Relaxed structures from a DFT study of benzaldehyde adsorbed on diamond(100)-(2×1), with one H on each dimer atom

They can include metastable forms and reference structures, such as a clean host or a free molecule. Learned potentials proposed many of the starting structures, and made any amorphous part.

A slab (C135H38O), relaxed in r2SCAN+rVV10 with the first 64 atoms held:
174
Lattice="10.0616 0 0 0 10.0616 0 0 0 29" pbc="T T F"
H 0 0.053 5.001
H 2.515 0.054 5
H 5.031 0.055 5
H 7.546 0.054 5
H 0 2.539 5.028
H 2.516 2.54 5.028
H 5.031 2.541 5.029
H 7.546 2.54 5.028
H 0 5.085 5
H 2.516 5.085 5
H 5.031 5.085 5.001
H 7.546 5.085 5
H 0 7.57 5.028
H 2.517 7.57 5.029
H 5.031 7.57 5.028
H 7.545 7.57 5.029
C 0 0.473 6.012
C 2.515 0.473 6.011
C 5.031 0.474 6.012
C 7.546 0.473 6.011
C 0 2.096 6.029
C 2.515 2.097 6.029
C 5.031 2.097 6.03
C 7.546 2.097 6.029
C 0 5.504 6.012
C 2.515 5.504 6.012
C 5.031 5.504 6.012
C 7.546 5.504 6.012
C 0 7.127 6.03
C 2.516 7.127 6.03
C 5.031 7.127 6.029
C 7.546 7.127 6.03
C 1.258 0.11 6.818
C 3.773 0.11 6.818
C 6.288 0.11 6.818
C 8.804 0.11 6.818
C 1.258 2.446 6.843
C 3.773 2.446 6.844
C 6.289 2.446 6.844
C 8.804 2.446 6.843
C 1.258 5.141 6.818
C 3.773 5.141 6.819
C 6.288 5.141 6.819
C 8.804 5.141 6.818
C 1.258 7.477 6.843
C 3.774 7.477 6.843
C 6.288 7.477 6.843
C 8.804 7.477 6.843
C 1.258 3.808 7.638
C 3.773 3.808 7.638
C 6.289 3.808 7.638
C 8.804 3.808 7.638
C 1.258 8.839 7.638
C 3.773 8.839 7.638
C 6.288 8.839 7.638
C 8.804 8.839 7.638
C 1.258 1.258 7.823
C 3.773 1.258 7.823
C 6.288 1.258 7.823
C 8.804 1.258 7.823
C 1.258 6.289 7.823
C 3.773 6.289 7.824
C 6.288 6.289 7.824
C 8.804 6.289 7.823
C 0 3.808 8.563
C 2.515 3.808 8.564
C 5.031 3.808 8.563
C 7.546 3.808 8.563
C 0 8.839 8.564
C 2.515 8.839 8.564
C 5.03 8.84 8.563
C 7.546 8.84 8.563
C 0 1.261 8.675
C 2.515 1.261 8.675
C 5.031 1.261 8.675
C 7.546 1.261 8.675
C 0 6.292 8.675
C 2.515 6.292 8.675
C 5.03 6.292 8.675
C 7.546 6.292 8.675
C 0 2.555 9.457
C 2.515 2.556 9.458
C 5.03 2.555 9.457
C 7.546 2.555 9.457
C 0 7.587 9.457
C 2.515 7.587 9.457
C 5.03 7.587 9.457
C 7.546 7.587 9.456
C 0 0.008 9.569
C 2.515 0.008 9.57
C 5.031 0.008 9.57
C 7.546 0.008 9.569
C 0 5.039 9.569
C 2.515 5.039 9.569
C 5.031 5.039 9.569
C 7.546 5.039 9.568
C 1.258 2.559 10.309
C 3.773 2.559 10.309
C 6.288 2.559 10.309
C 8.804 2.558 10.309
C 1.258 7.589 10.309
C 3.772 7.589 10.308
C 6.289 7.589 10.307
C 8.804 7.589 10.308
C 1.258 0.009 10.496
C 3.773 0.009 10.496
C 6.288 0.009 10.495
C 8.804 0.009 10.495
C 1.258 5.04 10.495
C 3.773 5.039 10.494
C 6.289 5.04 10.493
C 8.804 5.04 10.494
C 1.258 1.372 11.291
C 3.773 1.372 11.291
C 6.288 1.371 11.29
C 8.804 1.371 11.29
C 1.258 3.707 11.315
C 3.773 3.707 11.314
C 6.288 3.707 11.313
C 8.804 3.707 11.313
C 1.258 6.401 11.29
C 3.772 6.401 11.287
C 6.289 6.401 11.286
C 8.804 6.401 11.288
C 1.258 8.737 11.315
C 3.773 8.737 11.314
C 6.289 8.737 11.314
C 8.804 8.737 11.314
C 0 1.722 12.104
C 2.515 1.723 12.105
C 5.031 1.723 12.104
C 7.546 1.723 12.103
C 0 3.346 12.12
C 2.516 3.346 12.123
C 5.031 3.347 12.121
C 7.546 3.346 12.119
C 2.516 6.75 12.104
C 5.031 6.75 12.097
C 7.546 6.75 12.101
C 0 6.75 12.103
C 0 8.373 12.121
C 2.516 8.373 12.121
C 5.031 8.372 12.119
C 7.546 8.372 12.12
H 0 1.281 13.106
H 2.516 1.283 13.107
H 5.03 1.283 13.107
H 7.546 1.281 13.106
H 0 3.767 13.131
H 2.521 3.767 13.134
H 5.025 3.768 13.132
H 7.546 3.769 13.127
H 2.517 6.304 13.104
H 5.034 6.298 13.091
H 7.546 6.305 13.101
H 10.06 6.308 13.104
H 2.516 8.794 13.133
H 5.031 8.791 13.132
H 7.546 8.79 13.132
H 10.061 8.793 13.133
O 3.759 5.15 15.444
C 4.483 6.117 15.53
H 4.061 7.147 15.517
H 6.045 3.928 15.576
C 6.625 4.842 15.644
C 5.95 6.066 15.643
H 8.536 3.873 15.713
C 8.007 4.818 15.721
C 6.671 7.259 15.722
H 6.136 8.204 15.71
C 8.723 6.012 15.797
H 9.806 5.987 15.85
C 8.056 7.233 15.8
H 8.617 8.158 15.852

A slab (C135H38O), relaxed in r2SCAN+rVV10 with the first 64 atoms held:
174
Lattice="10.0616 0 0 0 10.0616 0 0 0 29" pbc="T T F"
H 0 0.053 5.001
H 2.515 0.054 5
H 5.031 0.055 5
H 7.546 0.054 5
H 0 2.539 5.028
H 2.516 2.54 5.028
H 5.031 2.541 5.029
H 7.546 2.54 5.028
H 0 5.085 5
H 2.516 5.085 5
H 5.031 5.085 5.001
H 7.546 5.085 5
H 0 7.57 5.028
H 2.517 7.57 5.029
H 5.031 7.57 5.028
H 7.545 7.57 5.029
C 0 0.473 6.012
C 2.515 0.473 6.011
C 5.031 0.474 6.012
C 7.546 0.473 6.011
C 0 2.096 6.029
C 2.515 2.097 6.029
C 5.031 2.097 6.03
C 7.546 2.097 6.029
C 0 5.504 6.012
C 2.515 5.504 6.012
C 5.031 5.504 6.012
C 7.546 5.504 6.012
C 0 7.127 6.03
C 2.516 7.127 6.03
C 5.031 7.127 6.029
C 7.546 7.127 6.03
C 1.258 0.11 6.818
C 3.773 0.11 6.818
C 6.288 0.11 6.818
C 8.804 0.11 6.818
C 1.258 2.446 6.843
C 3.773 2.446 6.844
C 6.289 2.446 6.844
C 8.804 2.446 6.843
C 1.258 5.141 6.818
C 3.773 5.141 6.819
C 6.288 5.141 6.819
C 8.804 5.141 6.818
C 1.258 7.477 6.843
C 3.774 7.477 6.843
C 6.288 7.477 6.843
C 8.804 7.477 6.843
C 1.258 3.808 7.638
C 3.773 3.808 7.638
C 6.289 3.808 7.638
C 8.804 3.808 7.638
C 1.258 8.839 7.638
C 3.773 8.839 7.638
C 6.288 8.839 7.638
C 8.804 8.839 7.638
C 1.258 1.258 7.823
C 3.773 1.258 7.823
C 6.288 1.258 7.823
C 8.804 1.258 7.823
C 1.258 6.289 7.823
C 3.773 6.289 7.824
C 6.288 6.289 7.824
C 8.804 6.289 7.823
C 0 3.808 8.563
C 2.515 3.808 8.563
C 5.031 3.808 8.563
C 7.546 3.808 8.563
C 0 8.84 8.563
C 2.515 8.839 8.563
C 5.03 8.84 8.563
C 7.546 8.84 8.563
C 0 1.261 8.675
C 2.515 1.261 8.675
C 5.031 1.261 8.675
C 7.546 1.261 8.675
C 0 6.292 8.675
C 2.515 6.292 8.675
C 5.03 6.292 8.675
C 7.546 6.292 8.675
C 0 2.556 9.457
C 2.515 2.555 9.457
C 5.031 2.555 9.457
C 7.546 2.555 9.457
C 0 7.587 9.456
C 2.515 7.587 9.457
C 5.03 7.587 9.456
C 7.546 7.587 9.456
C 0 0.008 9.569
C 2.515 0.008 9.569
C 5.031 0.008 9.569
C 7.546 0.008 9.569
C 0 5.039 9.568
C 2.515 5.039 9.569
C 5.031 5.039 9.568
C 7.546 5.039 9.568
C 1.258 2.559 10.309
C 3.773 2.558 10.308
C 6.289 2.558 10.308
C 8.804 2.559 10.309
C 1.258 7.589 10.309
C 3.773 7.589 10.308
C 6.288 7.589 10.307
C 8.805 7.589 10.307
C 1.258 0.009 10.495
C 3.773 0.009 10.495
C 6.289 0.009 10.495
C 8.804 0.009 10.495
C 1.258 5.04 10.494
C 3.773 5.04 10.493
C 6.288 5.039 10.493
C 8.804 5.039 10.493
C 1.257 1.371 11.291
C 3.773 1.371 11.29
C 6.289 1.371 11.29
C 8.804 1.372 11.29
C 1.257 3.707 11.314
C 3.773 3.707 11.312
C 6.289 3.707 11.313
C 8.804 3.707 11.313
C 1.258 6.401 11.289
C 3.773 6.401 11.288
C 6.288 6.401 11.285
C 8.805 6.401 11.287
C 1.258 8.737 11.314
C 3.773 8.737 11.314
C 6.288 8.737 11.313
C 8.804 8.737 11.314
C 0 1.723 12.104
C 2.515 1.722 12.103
C 5.031 1.723 12.103
C 7.546 1.723 12.104
C 0 3.346 12.123
C 2.516 3.346 12.12
C 5.031 3.345 12.118
C 7.546 3.347 12.121
C 5.031 6.75 12.101
C 0 6.75 12.104
C 2.516 6.75 12.102
C 7.546 6.75 12.096
C 0 8.373 12.12
C 2.516 8.373 12.12
C 5.031 8.372 12.119
C 7.546 8.372 12.119
H -0.001 1.283 13.107
H 2.515 1.281 13.106
H 5.031 1.281 13.106
H 7.547 1.283 13.107
H 2.515 3.767 13.131
H 5.031 3.769 13.127
H 7.552 3.767 13.132
H 10.056 3.766 13.133
H 2.517 6.308 13.104
H 5.031 6.306 13.101
H 7.543 6.299 13.091
H 10.06 6.304 13.104
H -0.001 8.794 13.132
H 2.516 8.793 13.133
H 5.031 8.79 13.132
H 7.546 8.791 13.132
O 8.802 5.073 15.428
C 8.098 6.055 15.519
H 8.541 7.076 15.507
H 6.494 3.898 15.566
C 5.932 4.823 15.638
C 6.631 6.033 15.637
H 4.001 3.892 15.712
C 4.55 4.827 15.72
C 5.935 7.24 15.722
H 6.488 8.174 15.709
C 3.858 6.035 15.801
C 4.55 7.242 15.804
H 2.776 6.032 15.857
H 4.008 8.178 15.86

A slab (C135H38O), relaxed in r2SCAN+rVV10 with the first 64 atoms held:
174
Lattice="10.0616 0 0 0 10.0616 0 0 0 29" pbc="T T F"
H 0 0.053 5.001
H 2.515 0.054 5
H 5.031 0.055 5
H 7.546 0.054 5
H 0 2.539 5.028
H 2.516 2.54 5.028
H 5.031 2.541 5.029
H 7.546 2.54 5.028
H 0 5.085 5
H 2.516 5.085 5
H 5.031 5.085 5.001
H 7.546 5.085 5
H 0 7.57 5.028
H 2.517 7.57 5.029
H 5.031 7.57 5.028
H 7.545 7.57 5.029
C 0 0.473 6.012
C 2.515 0.473 6.011
C 5.031 0.474 6.012
C 7.546 0.473 6.011
C 0 2.096 6.029
C 2.515 2.097 6.029
C 5.031 2.097 6.03
C 7.546 2.097 6.029
C 0 5.504 6.012
C 2.515 5.504 6.012
C 5.031 5.504 6.012
C 7.546 5.504 6.012
C 0 7.127 6.03
C 2.516 7.127 6.03
C 5.031 7.127 6.029
C 7.546 7.127 6.03
C 1.258 0.11 6.818
C 3.773 0.11 6.818
C 6.288 0.11 6.818
C 8.804 0.11 6.818
C 1.258 2.446 6.843
C 3.773 2.446 6.844
C 6.289 2.446 6.844
C 8.804 2.446 6.843
C 1.258 5.141 6.818
C 3.773 5.141 6.819
C 6.288 5.141 6.819
C 8.804 5.141 6.818
C 1.258 7.477 6.843
C 3.774 7.477 6.843
C 6.288 7.477 6.843
C 8.804 7.477 6.843
C 1.258 3.808 7.638
C 3.773 3.808 7.638
C 6.289 3.808 7.638
C 8.804 3.808 7.638
C 1.258 8.839 7.638
C 3.773 8.839 7.638
C 6.288 8.839 7.638
C 8.804 8.839 7.638
C 1.258 1.258 7.823
C 3.773 1.258 7.823
C 6.288 1.258 7.823
C 8.804 1.258 7.823
C 1.258 6.289 7.823
C 3.773 6.289 7.824
C 6.288 6.289 7.824
C 8.804 6.289 7.823
C 0 3.808 8.563
C 2.515 3.808 8.563
C 5.031 3.808 8.563
C 7.546 3.809 8.564
C 0 8.839 8.563
C 2.515 8.839 8.563
C 5.031 8.839 8.563
C 7.546 8.839 8.563
C 0 1.261 8.675
C 2.515 1.261 8.675
C 5.031 1.261 8.675
C 7.546 1.261 8.675
C 0 6.292 8.675
C 2.515 6.292 8.675
C 5.031 6.292 8.676
C 7.546 6.292 8.675
C 0 2.556 9.457
C 2.515 2.556 9.456
C 5.031 2.556 9.456
C 7.546 2.556 9.457
C 0 7.587 9.457
C 2.515 7.587 9.457
C 5.031 7.587 9.457
C 7.546 7.587 9.457
C 0 0.008 9.569
C 2.515 0.008 9.568
C 5.031 0.008 9.568
C 7.546 0.008 9.569
C 0 5.039 9.569
C 2.515 5.039 9.569
C 5.031 5.039 9.569
C 7.546 5.039 9.569
C 1.257 2.558 10.307
C 3.773 2.558 10.307
C 6.289 2.558 10.308
C 8.804 2.558 10.309
C 1.258 7.589 10.308
C 3.773 7.589 10.309
C 6.288 7.589 10.309
C 8.804 7.589 10.309
C 1.258 0.009 10.494
C 3.773 0.009 10.493
C 6.289 0.009 10.494
C 8.804 0.009 10.494
C 1.258 5.039 10.494
C 3.773 5.039 10.495
C 6.288 5.039 10.495
C 8.804 5.039 10.495
C 1.258 1.371 11.289
C 3.773 1.371 11.288
C 6.289 1.371 11.288
C 8.803 1.371 11.29
C 1.258 3.706 11.313
C 3.773 3.706 11.312
C 6.289 3.706 11.314
C 8.803 3.706 11.315
C 1.258 6.402 11.29
C 3.773 6.402 11.29
C 6.289 6.402 11.29
C 8.804 6.402 11.29
C 1.258 8.738 11.312
C 3.773 8.738 11.312
C 6.289 8.739 11.313
C 8.804 8.739 11.314
C 0 1.72 12.102
C 2.516 1.721 12.102
C 5.031 1.718 12.101
C 7.546 1.72 12.105
C 0 3.343 12.12
C 2.515 3.343 12.117
C 5.03 3.341 12.119
C 7.546 3.342 12.122
C 0 6.753 12.103
C 2.515 6.753 12.103
C 5.031 6.753 12.103
C 7.546 6.753 12.104
C 0 8.376 12.12
C 2.515 8.376 12.118
C 5.031 8.377 12.12
C 7.546 8.376 12.121
H 0.001 1.28 13.105
H 2.515 1.28 13.103
H 5.035 1.271 13.099
H 7.541 1.286 13.109
H 0.001 3.762 13.132
H 2.514 3.763 13.128
H 5.03 3.765 13.129
H 7.544 3.756 13.135
H 0 6.311 13.105
H 2.515 6.311 13.105
H 5.031 6.311 13.106
H 7.546 6.311 13.106
H 0.002 8.798 13.131
H 2.516 8.801 13.127
H 5.03 8.799 13.13
H 7.545 8.798 13.131
O 6.246 1.87 15.515
C 3.716 0.484 15.649
C 5.207 2.484 15.623
H 4.605 9.926 15.594
C 3.869 1.873 15.677
C 2.745 2.696 15.746
H 5.207 3.595 15.686
H 2.323 8.916 15.675
C 2.448 9.992 15.693
H 0.334 0.324 15.774
C 1.327 0.758 15.75
C 1.473 2.141 15.775
H 0.597 2.777 15.813
H 2.877 3.774 15.764

A slab (C135H38O), relaxed in r2SCAN+rVV10 with the first 64 atoms held:
174
Lattice="10.0616 0 0 0 10.0616 0 0 0 29" pbc="T T F"
H 0 0.053 5.001
H 2.515 0.054 5
H 5.031 0.055 5
H 7.546 0.054 5
H 0 2.539 5.028
H 2.516 2.54 5.028
H 5.031 2.541 5.029
H 7.546 2.54 5.028
H 0 5.085 5
H 2.516 5.085 5
H 5.031 5.085 5.001
H 7.546 5.085 5
H 0 7.57 5.028
H 2.517 7.57 5.029
H 5.031 7.57 5.028
H 7.545 7.57 5.029
C 0 0.473 6.012
C 2.515 0.473 6.011
C 5.031 0.474 6.012
C 7.546 0.473 6.011
C 0 2.096 6.029
C 2.515 2.097 6.029
C 5.031 2.097 6.03
C 7.546 2.097 6.029
C 0 5.504 6.012
C 2.515 5.504 6.012
C 5.031 5.504 6.012
C 7.546 5.504 6.012
C 0 7.127 6.03
C 2.516 7.127 6.03
C 5.031 7.127 6.029
C 7.546 7.127 6.03
C 1.258 0.11 6.818
C 3.773 0.11 6.818
C 6.288 0.11 6.818
C 8.804 0.11 6.818
C 1.258 2.446 6.843
C 3.773 2.446 6.844
C 6.289 2.446 6.844
C 8.804 2.446 6.843
C 1.258 5.141 6.818
C 3.773 5.141 6.819
C 6.288 5.141 6.819
C 8.804 5.141 6.818
C 1.258 7.477 6.843
C 3.774 7.477 6.843
C 6.288 7.477 6.843
C 8.804 7.477 6.843
C 1.258 3.808 7.638
C 3.773 3.808 7.638
C 6.289 3.808 7.638
C 8.804 3.808 7.638
C 1.258 8.839 7.638
C 3.773 8.839 7.638
C 6.288 8.839 7.638
C 8.804 8.839 7.638
C 1.258 1.258 7.823
C 3.773 1.258 7.823
C 6.288 1.258 7.823
C 8.804 1.258 7.823
C 1.258 6.289 7.823
C 3.773 6.289 7.824
C 6.288 6.289 7.824
C 8.804 6.289 7.823
C 0 3.809 8.563
C 2.515 3.809 8.563
C 5.031 3.809 8.563
C 7.546 3.809 8.564
C 0 8.839 8.563
C 2.515 8.839 8.563
C 5.031 8.839 8.563
C 7.546 8.839 8.563
C 0 1.261 8.675
C 2.515 1.261 8.675
C 5.031 1.261 8.675
C 7.546 1.261 8.675
C 0 6.292 8.675
C 2.515 6.292 8.675
C 5.031 6.292 8.675
C 7.546 6.292 8.675
C 0 2.555 9.457
C 2.515 2.556 9.456
C 5.031 2.556 9.456
C 7.546 2.556 9.457
C 0 7.586 9.457
C 2.515 7.586 9.456
C 5.031 7.587 9.457
C 7.546 7.587 9.457
C 0 0.008 9.569
C 2.515 0.008 9.568
C 5.031 0.008 9.568
C 7.546 0.008 9.569
C 0 5.039 9.569
C 2.515 5.039 9.569
C 5.031 5.039 9.569
C 7.546 5.039 9.569
C 1.258 2.558 10.308
C 3.773 2.558 10.307
C 6.289 2.558 10.308
C 8.804 2.558 10.309
C 1.257 7.589 10.308
C 3.773 7.589 10.307
C 6.289 7.59 10.308
C 8.804 7.589 10.309
C 1.257 0.008 10.493
C 3.773 0.008 10.493
C 6.289 0.009 10.493
C 8.804 0.009 10.494
C 1.258 5.04 10.495
C 3.773 5.04 10.495
C 6.289 5.04 10.495
C 8.804 5.04 10.495
C 1.257 1.37 11.288
C 3.773 1.37 11.287
C 6.289 1.37 11.288
C 8.805 1.37 11.29
C 1.257 3.706 11.314
C 3.773 3.707 11.313
C 6.289 3.707 11.314
C 8.804 3.706 11.314
C 1.257 6.402 11.29
C 3.773 6.403 11.289
C 6.288 6.403 11.289
C 8.804 6.402 11.29
C 1.257 8.737 11.312
C 3.772 8.738 11.312
C 6.288 8.738 11.313
C 8.804 8.738 11.314
C 0 1.719 12.105
C 2.516 1.72 12.099
C 5.031 1.72 12.101
C 7.546 1.72 12.103
C 0 3.343 12.12
C 2.515 3.343 12.119
C 5.031 3.343 12.119
C 7.546 3.343 12.12
C 0 6.754 12.104
C 2.515 6.755 12.102
C 5.031 6.754 12.101
C 7.546 6.754 12.103
C 0 8.377 12.122
C 2.514 8.376 12.117
C 5.03 8.377 12.119
C 7.546 8.377 12.12
H 0.002 1.276 13.106
H 2.516 1.274 13.099
H 5.031 1.273 13.1
H 7.546 1.277 13.105
H 0 3.763 13.132
H 2.515 3.763 13.131
H 5.031 3.764 13.131
H 7.547 3.763 13.132
H 0.001 6.313 13.106
H 2.516 6.314 13.106
H 5.031 6.314 13.104
H 7.545 6.312 13.106
H 0.006 8.797 13.133
H 2.51 8.795 13.127
H 5.029 8.797 13.128
H 7.545 8.797 13.131
O 1.151 9.848 15.429
C 2.251 0.282 15.553
H 2.375 1.387 15.588
H 2.543 7.675 15.616
C 4.72 0.213 15.723
H 4.715 1.299 15.706
C 3.497 8.188 15.675
C 3.508 9.586 15.658
H 6.861 0.045 15.828
H 4.688 6.409 15.772
C 4.69 7.492 15.759
C 5.9 8.185 15.812
C 5.917 9.576 15.793
H 6.834 7.637 15.861
